Relaxed structures: P42/mnm RuO2(110) on Fm-3m ThGe(100)

2 cells of RuO2(110) on 2 of ThGe(100), with [1-10] along [001]; the film is strained by −2.4% and −3.9% in the plane and +1.3% along its normal. The learned potential PET-MAD placed the film on the substrate, for up to three pairs of terminations. DFT then relaxed up to 6 Å on each side of the interface, with the rest of the substrate held and the rest of the film rigid, and the same atoms of each slab alone.

The interface (8 Ge, 32 O, 16 Ru and 8 Th atoms), relaxed in r2SCAN+rVV10:
64
Lattice="4.2951 4.2951 0 -4.2951 4.2951 0 0 0 35.84" pbc="T T F"
Ge -4.288 4.295 6.565
Ge 0.007 4.295 6.565
Th -2.142 2.148 6.733
Th -2.142 6.444 6.733
Th 0.002 0.004 9.684
Ge -2.15 2.153 9.665
Ge 2.146 2.153 9.665
Th 0.002 4.299 9.684
Th -2.123 2.136 12.637
Ge 0.042 4.271 12.624
Th -2.077 6.446 12.655
Ge -4.241 4.321 13.024
Ge 0.031 2.769 14.663
Ge 0.052 5.686 14.724
Th -2.307 4.15 16.241
Th 2.246 4.191 16.438
O -2.12 6.278 16.856
O -2.052 2.166 17.403
O -4.266 4.281 17.355
O 1.88 4.059 18.693
O -0.191 6.222 18.795
O 0.28 2.417 18.87
Ru -2.981 3.42 18.94
Ru -2.135 6.207 18.903
Ru -1.009 1.105 18.962
Ru -0.255 4.373 18.981
O -2.091 2.167 20.156
O -4.231 4.297 20.162
O -2.16 6.27 20.839
O -0.05 4.113 20.893
O 2.372 4.414 22.049
O -0.261 1.774 22.143
Ru 1.076 3.071 22.09
Ru -1.096 5.233 22.118
Ru 2.128 6.322 22.113
O 0.223 6.551 22.067
Ru -0.017 8.461 22.11
O -2.41 3.928 22.153
O -0.007 4.159 23.371
O -2.154 6.306 23.371
O 2.14 6.306 24.046
O -0.008 8.453 24.046
O 0.238 2.257 25.313
O 1.894 3.913 25.316
Ru -0.008 4.159 25.337
O -1.909 4.404 25.313
Ru 3.214 5.232 25.287
O -0.254 6.061 25.316
Ru -2.155 6.306 25.337
Ru 1.066 7.379 25.287
O 2.143 6.31 26.523
O -0.005 8.457 26.523
O -0.01 4.156 27.287
O -2.158 6.304 27.287
Ru 2.14 6.303 28.402
Ru -0.007 8.451 28.402
O 2.39 4.406 28.548
O 0.243 6.554 28.548
O -0.256 1.759 28.554
Ru 1.062 3.087 28.602
O -2.403 3.907 28.554
Ru -1.085 5.234 28.602
O -0.01 4.163 29.743
O -2.157 6.311 29.743

The strained slab of P42/mnm RuO2(110) alone (32 O and 16 Ru atoms), relaxed in r2SCAN+rVV10:
48
Lattice="4.2951 4.2951 0 -4.2951 4.2951 0 0 0 25.6" pbc="T T F"
O -2.032 2.155 6.747
O -4.18 4.303 6.747
Ru -0.956 1.084 7.872
Ru -3.104 3.232 7.872
O 0.371 2.409 7.966
O 2.014 4.053 7.971
O -1.777 4.557 7.966
O -0.134 6.2 7.971
Ru 0.118 4.305 8.127
Ru -2.029 6.452 8.127
O -2.029 2.158 9.213
O -4.177 4.306 9.213
O 0.116 4.303 9.989
O -2.031 6.451 9.989
Ru -2.031 2.156 11.149
Ru -4.179 4.304 11.149
O -0.127 1.913 11.181
Ru 1.19 3.23 11.238
O -2.275 4.06 11.181
O 2.507 4.547 11.179
Ru -0.957 5.377 11.238
O 0.36 6.695 11.179
O 0.117 4.304 12.465
O -2.031 6.451 12.465
O -2.032 2.156 13.139
O -4.179 4.303 13.139
Ru -0.958 1.082 14.381
O 0.362 2.402 14.407
Ru -3.105 3.229 14.381
O 2.017 4.058 14.41
Ru 0.115 4.304 14.431
O -1.786 4.549 14.407
O -0.13 6.205 14.41
Ru -2.032 6.451 14.431
O -2.029 2.16 15.617
O -4.176 4.307 15.617
O 0.113 4.301 16.38
O -2.035 6.449 16.38
Ru -2.032 2.153 17.496
Ru -4.179 4.301 17.496
O -0.133 1.904 17.648
O -2.28 4.052 17.648
O 2.514 4.551 17.642
O 0.366 6.699 17.642
Ru 1.186 3.231 17.696
Ru -0.962 5.379 17.696
O 0.114 4.308 18.837
O -2.034 6.456 18.837
